Relaxed structures from a DFT study of an O vacancy near the interface of amorphous Al2O3 on bixbyite In2O3(001)

They can include metastable forms and reference structures, such as a clean host or a free molecule. Learned potentials proposed many of the starting structures, and made any amorphous part.

A reaction's end (Al44HIn48O137, charge +1), relaxed in HSE06:
230
Lattice="10.1571 0 0 0 10.1571 0 0 0 26.5713" pbc="T T T"
O 1.408 1.115 0.031
O 6.9 1.125 0.001
O 9.5 3.21 0.018
O 1.92 4.471 0.242
H 6.527 3.941 0.628
O 3.762 9.355 0.55
In 0.056 4.904 1.116
In 2.599 7.645 1.07
In 7.837 2.624 1.206
In 7.621 7.712 1.176
In 0.129 9.811 1.168
In 5.253 0.499 1.286
In 2.669 2.792 1.282
In 5.395 5.336 1.313
O 6.293 9.031 2.134
O 9.249 1.225 2.163
O 4.183 3.971 2.227
O 1.15 6.392 2.173
O 4 6.683 2.368
O 3.62 1.309 2.545
O 8.732 4.103 2.525
O 6.798 6.306 2.546
O 9.036 8.626 2.521
O 1.645 9.127 2.471
O 6.445 1.661 2.664
O 1.336 3.619 2.697
In 7.784 0.085 3.393
In 2.637 5.202 3.377
In 9.956 2.653 3.745
In 0.45 7.729 3.72
In 5.501 7.718 3.697
In 4.89 2.634 3.802
In 2.637 0.119 4.024
In 7.778 5.193 4.108
O 6.424 3.644 4.839
O 9.083 6.776 4.838
O 3.978 8.688 4.758
O 8.723 1.242 4.905
O 1.332 1.674 4.852
O 3.645 4.094 4.918
O 1.706 6.329 4.903
O 6.753 9.145 4.875
O 6.303 6.402 5.25
O 1.236 9.085 5.249
O 4.072 1.294 5.285
O 9.187 4.006 5.295
In 2.658 7.751 6.249
In 5.205 9.938 6.239
In 0.138 0.469 6.264
In 2.67 2.671 6.262
In 7.756 2.668 6.27
In 5.207 4.87 6.269
In 0.138 5.557 6.27
In 7.731 7.748 6.251
O 6.318 1.336 7.194
O 1.261 4.022 7.22
O 4.083 6.414 7.207
O 9.159 9.093 7.19
O 1.703 1.257 7.6
O 6.784 4.105 7.572
O 8.717 6.338 7.574
O 6.39 8.731 7.637
O 3.628 9.182 7.555
O 9.105 1.703 7.663
O 4.015 3.641 7.68
O 1.32 6.79 7.664
In 7.736 0.146 8.425
In 2.674 5.223 8.457
In 0.486 2.685 8.789
In 5.561 2.689 8.801
In 4.849 7.775 8.774
In 9.941 7.771 8.784
In 2.671 0.151 9.127
In 7.758 5.232 9.116
O 6.408 6.813 9.843
O 6.783 1.277 9.948
O 4.007 1.718 9.938
O 9.108 3.657 9.877
O 1.322 8.75 9.895
O 8.718 9.201 9.939
O 1.7 4.113 9.989
O 3.626 6.375 9.969
O 6.361 4.056 10.311
O 9.185 6.425 10.338
O 4.081 9.144 10.323
O 1.25 1.354 10.364
In 5.188 0.527 11.338
In 7.779 2.709 11.291
In 0.136 4.876 11.311
In 5.246 5.603 11.292
In 2.678 7.816 11.311
In 7.72 7.789 11.285
In 0.114 9.994 11.311
In 2.676 2.676 11.356
O 4.13 4.035 12.165
O 6.288 9.138 12.23
O 1.232 6.428 12.349
O 9.171 1.37 12.376
O 6.416 1.811 12.637
O 8.754 4.119 12.639
O 6.8 6.366 12.602
O 9.091 8.772 12.635
O 1.355 3.65 12.749
O 4.03 6.874 12.683
O 1.68 9.191 12.66
O 3.626 1.306 12.844
In 7.674 0.134 13.43
In 2.735 5.269 13.379
In 0.392 7.753 13.788
In 4.921 2.738 13.857
In 9.993 2.73 13.914
In 5.519 7.753 13.926
In 7.884 5.321 14.143
In 2.572 0.06 14.278
O 3.831 4.257 14.803
O 8.924 6.991 14.863
O 6.984 8.968 14.88
O 4.176 9.057 14.987
O 1.071 1.411 15.066
O 6.728 3.591 15.075
O 8.688 1.136 15.194
O 5.814 1.264 15.21
O 6.134 6.171 15.249
O 2.153 6.285 15.242
O 9.354 4.169 15.332
O 1.116 8.899 15.43
Al 7.269 2.025 15.774
Al 8.001 8.075 15.942
Al 4.794 0.148 16.079
Al 10.151 0.179 16.08
O 3.355 1.169 16.242
Al 6.043 4.762 16.24
Al 3.069 4.948 16.272
O 1.619 3.879 16.416
Al 1.689 7.316 16.643
Al 1.933 2.097 16.701
Al 0.075 4.788 16.707
O 9.149 9.065 16.909
O 4.645 4.131 17.107
O 0.134 6.519 17.187
O 7.468 4.897 17.391
O 7.069 7.621 17.366
O 0.658 1.082 17.514
O 7.327 2.09 17.544
O 2.875 6.146 17.631
O 5.585 9.922 17.587
O 1.484 8.514 18.004
O 9.787 3.958 18.312
Al 9.886 8.132 18.331
Al 8.026 3.5 18.399
Al 7.591 6.334 18.404
O 2.48 2.785 18.459
Al 4.188 3.24 18.537
Al 5.882 8.332 18.577
Al 6.544 0.848 18.686
O 4.173 8.016 18.988
Al 0.793 0.709 19.245
Al 1.122 3.594 19.335
Al 2.617 8.721 19.323
O 5.057 1.874 19.354
Al 3.396 6.251 19.38
O 6.24 6.636 19.438
O 8.919 6.96 19.433
O 4.32 4.602 19.644
O 6.86 9.459 19.578
O 9.779 9.537 19.588
O 6.983 3.955 19.728
O 2.498 0.267 19.751
O 7.8 1.506 20.02
O 0.337 2.19 20.146
O 1.923 4.879 20.255
O 2.137 7.344 20.294
Al 5.944 5.343 20.614
Al 8.284 9.832 20.622
Al 3.942 1.037 20.741
Al 6.483 2.605 20.845
O 4.289 6.286 21.231
Al 8.572 6.783 21.223
Al 3.655 4.264 21.381
Al 9.207 2.255 21.468
O 3.085 2.489 21.48
O 5.597 1.209 21.618
Al 1.682 6.194 21.624
O 7.332 5.667 21.747
O 5.432 3.948 21.782
O 7.912 8.376 21.77
O 3.765 9.572 21.846
O 9.195 0.535 21.989
O 10.07 6.147 21.975
O 7.697 2.871 22.145
Al 3.991 7.77 22.202
O 0.091 3.401 22.429
O 2.452 4.672 22.683
Al 1.765 2.877 22.765
O 2.417 7.364 22.869
O 1.505 1.011 23.003
Al 6.949 4.229 23.093
Al 3.038 0.192 23.251
Al 5.938 1.272 23.315
Al 6.948 8.321 23.298
Al 0.008 0.119 23.389
Al 9.974 4.971 23.352
O 5.245 7.745 23.481
O 4.202 1.338 23.913
O 0.209 8.644 23.998
O 6.918 10.049 23.956
O 8.456 4.711 24.147
O 6.213 2.754 24.229
O 6.157 5.407 24.154
O 7.993 7.477 24.421
O 0.83 5.909 24.549
Al 1.832 7.743 24.539
O 1.557 3.154 24.579
O 2.708 9.414 24.664
O 9.433 1.072 24.763
Al 4.827 6.266 24.868
Al 4.619 2.775 24.99
O 4.024 4.412 25.117
Al 2.265 4.878 25.117
Al 7.546 5.911 25.154
Al 7.903 0.345 25.403
O 3.156 6.72 25.427
Al 9.521 7.808 25.4
Al 0.378 2.262 25.574
Al 2.951 0.3 26.064
O 6.031 6.567 26.299
O 0.968 8.102 26.315
O 8.644 9.155 26.341
O 3.987 1.81 26.391
O 8.805 6.372 26.519

A reaction's end (Al44HIn48O137, charge +1), relaxed in HSE06:
230
Lattice="10.1571 0 0 0 10.1571 0 0 0 26.5713" pbc="T T T"
O 1.275 0.9 0.038
O 9.477 3.153 0.029
O 2.018 4.523 0.17
O 3.672 9.114 0.617
In 0.108 4.847 1.06
In 2.74 2.83 1.212
In 7.69 2.772 1.207
In 5.757 4.892 1.152
In 2.466 7.545 1.238
In 7.554 7.659 1.194
In 10.151 9.87 1.286
In 5.077 0.362 1.388
O 9.06 1.277 2.14
O 6.231 8.985 2.149
O 4.208 3.967 2.219
O 1.013 6.341 2.232
O 8.765 4.135 2.546
O 6.721 6.247 2.528
O 3.848 6.677 2.542
O 8.943 8.621 2.547
O 1.519 9.12 2.517
O 3.52 1.283 2.584
O 6.334 1.597 2.622
O 1.343 3.575 2.626
In 7.676 0.087 3.416
In 2.616 5.168 3.4
In 9.918 2.669 3.721
In 5.393 7.631 3.682
In 4.835 2.62 3.803
In 0.367 7.708 3.767
In 2.568 0.109 4.066
In 7.738 5.189 4.103
O 6.39 3.618 4.83
O 3.926 8.696 4.787
O 8.677 1.237 4.895
O 1.268 1.684 4.859
O 3.603 4.069 4.938
O 1.642 6.306 4.932
O 9.016 6.769 4.868
O 6.681 9.117 4.882
O 4.021 1.292 5.307
O 9.151 3.999 5.306
O 6.257 6.38 5.256
O 1.178 9.075 5.28
In 5.159 9.926 6.237
In 0.083 0.475 6.267
In 2.63 2.664 6.277
In 7.721 2.663 6.264
In 5.172 4.853 6.27
In 0.094 5.544 6.289
In 2.617 7.736 6.254
In 7.671 7.742 6.256
O 6.282 1.329 7.194
O 1.23 4.018 7.242
O 4.052 6.406 7.215
O 9.11 9.093 7.194
O 1.664 1.251 7.606
O 6.757 4.103 7.576
O 8.682 6.345 7.587
O 3.59 9.171 7.57
O 9.07 1.707 7.671
O 3.985 3.638 7.694
O 1.289 6.783 7.686
O 6.352 8.73 7.65
In 7.701 0.145 8.422
In 2.651 5.225 8.464
In 0.46 2.684 8.793
In 5.544 2.694 8.798
In 4.82 7.772 8.776
In 9.915 7.781 8.782
In 2.652 0.156 9.127
In 7.736 5.238 9.119
O 6.771 1.289 9.946
O 3.992 1.726 9.943
O 9.098 3.675 9.883
O 6.391 6.823 9.852
O 1.302 8.757 9.899
O 8.7 9.214 9.944
O 1.686 4.121 10.004
O 3.61 6.377 9.982
O 6.348 4.066 10.32
O 9.174 6.436 10.348
O 4.067 9.153 10.328
O 1.24 1.368 10.369
In 5.183 0.536 11.326
In 7.781 2.725 11.284
In 0.138 4.899 11.315
In 5.245 5.621 11.298
In 2.669 7.826 11.31
In 7.713 7.8 11.285
In 0.103 10.005 11.301
In 2.668 2.693 11.354
O 4.125 4.055 12.175
O 6.283 9.153 12.227
O 9.177 1.391 12.372
O 1.238 6.443 12.364
O 6.419 1.828 12.615
O 6.806 6.379 12.614
O 9.089 8.787 12.637
O 8.771 4.133 12.653
O 4.032 6.896 12.691
O 1.68 9.217 12.652
O 3.63 1.338 12.848
O 1.376 3.675 12.773
In 7.676 0.161 13.411
In 2.748 5.289 13.4
In 4.942 2.78 13.824
In 0.402 7.785 13.782
In 10.005 2.752 13.918
In 5.522 7.776 13.922
In 7.916 5.346 14.153
In 2.572 0.095 14.26
O 3.945 4.348 14.826
O 8.959 7.006 14.882
O 6.992 8.996 14.857
O 6.764 3.627 15.039
O 4.185 9.114 14.987
O 1.099 1.455 15.081
O 8.713 1.161 15.179
O 5.84 1.323 15.168
O 2.184 6.31 15.249
O 6.17 6.217 15.264
O 9.408 4.189 15.364
O 1.14 8.939 15.411
Al 7.302 2.066 15.75
Al 8.011 8.105 15.909
Al 4.807 0.233 16.039
Al 0.019 0.213 16.075
Al 6.033 4.768 16.2
O 3.382 1.241 16.276
Al 3.147 5.01 16.291
O 1.698 3.939 16.445
Al 1.768 7.367 16.633
Al 1.951 2.148 16.728
Al 0.138 4.817 16.735
O 9.162 9.085 16.88
O 4.681 4.151 17.156
O 0.235 6.545 17.223
O 7.497 4.913 17.337
O 7.075 7.669 17.337
O 0.665 1.124 17.519
O 7.379 2.149 17.514
O 5.68 10.032 17.498
O 3.096 6.282 17.595
O 1.488 8.584 17.952
Al 9.888 8.129 18.275
Al 8.074 3.55 18.381
O 9.845 4.011 18.366
Al 7.473 6.329 18.355
Al 5.924 8.493 18.444
O 2.47 2.835 18.519
Al 4.185 3.272 18.578
Al 6.592 0.922 18.656
O 4.254 8.262 18.946
Al 0.806 0.723 19.242
O 5.973 6.518 19.222
Al 2.626 8.755 19.247
O 5.073 1.891 19.326
Al 3.887 6.447 19.284
O 8.806 6.96 19.374
Al 1.147 3.606 19.458
O 6.907 9.489 19.52
O 9.811 9.521 19.566
O 6.987 4.008 19.687
O 4.245 4.602 19.734
O 2.496 0.269 19.754
O 7.821 1.524 19.963
O 2.263 7.267 20.096
O 0.348 2.182 20.177
Al 5.925 5.332 20.624
Al 8.324 9.888 20.574
Al 3.972 0.998 20.732
O 1.873 4.711 20.661
Al 6.555 2.63 20.802
O 4.454 6.414 21.194
Al 8.551 6.808 21.167
Al 1.603 6.331 21.415
O 5.673 1.197 21.539
O 3.127 2.375 21.527
Al 3.638 4.152 21.491
Al 9.334 2.286 21.558
O 7.271 5.774 21.726
O 7.967 8.419 21.697
O 5.481 3.935 21.781
O 3.805 9.555 21.843
O 10.041 6.163 21.897
O 9.256 0.551 21.981
O 7.807 2.981 22.047
Al 4.024 7.783 22.182
O 0.234 3.365 22.55
O 2.404 7.3 22.724
Al 1.9 2.756 22.951
O 1.594 0.908 23.102
Al 6.92 4.194 23.102
O 2.873 4.33 23.107
Al 6.024 1.208 23.209
Al 7.064 8.352 23.226
Al 3.147 0.099 23.33
Al 9.983 4.967 23.31
Al 0.037 0.077 23.406
O 5.33 7.849 23.462
O 7.037 10.033 23.857
O 4.436 1.077 24.014
O 0.212 8.595 23.991
O 6.358 2.669 24.127
O 8.425 4.761 24.076
O 6.042 5.345 24.257
O 0.951 5.774 24.418
O 8.006 7.466 24.388
Al 1.848 7.515 24.485
O 9.393 1.054 24.735
O 1.613 2.963 24.737
O 2.772 9.207 24.655
Al 5.03 6.69 24.837
H 4.953 4.35 24.926
Al 2.461 4.688 24.963
O 3.328 6.443 25.129
Al 7.576 5.915 25.164
Al 5.079 2.188 25.341
Al 7.841 0.386 25.375
Al 9.523 7.852 25.431
O 4.314 3.832 25.473
Al 0.348 2.152 25.626
Al 2.79 0.02 26.144
O 1.044 7.898 26.229
O 6.542 1.198 26.303
O 6.131 6.684 26.295
O 8.601 9.21 26.354
O 3.86 1.478 26.486
O 8.831 6.382 26.49
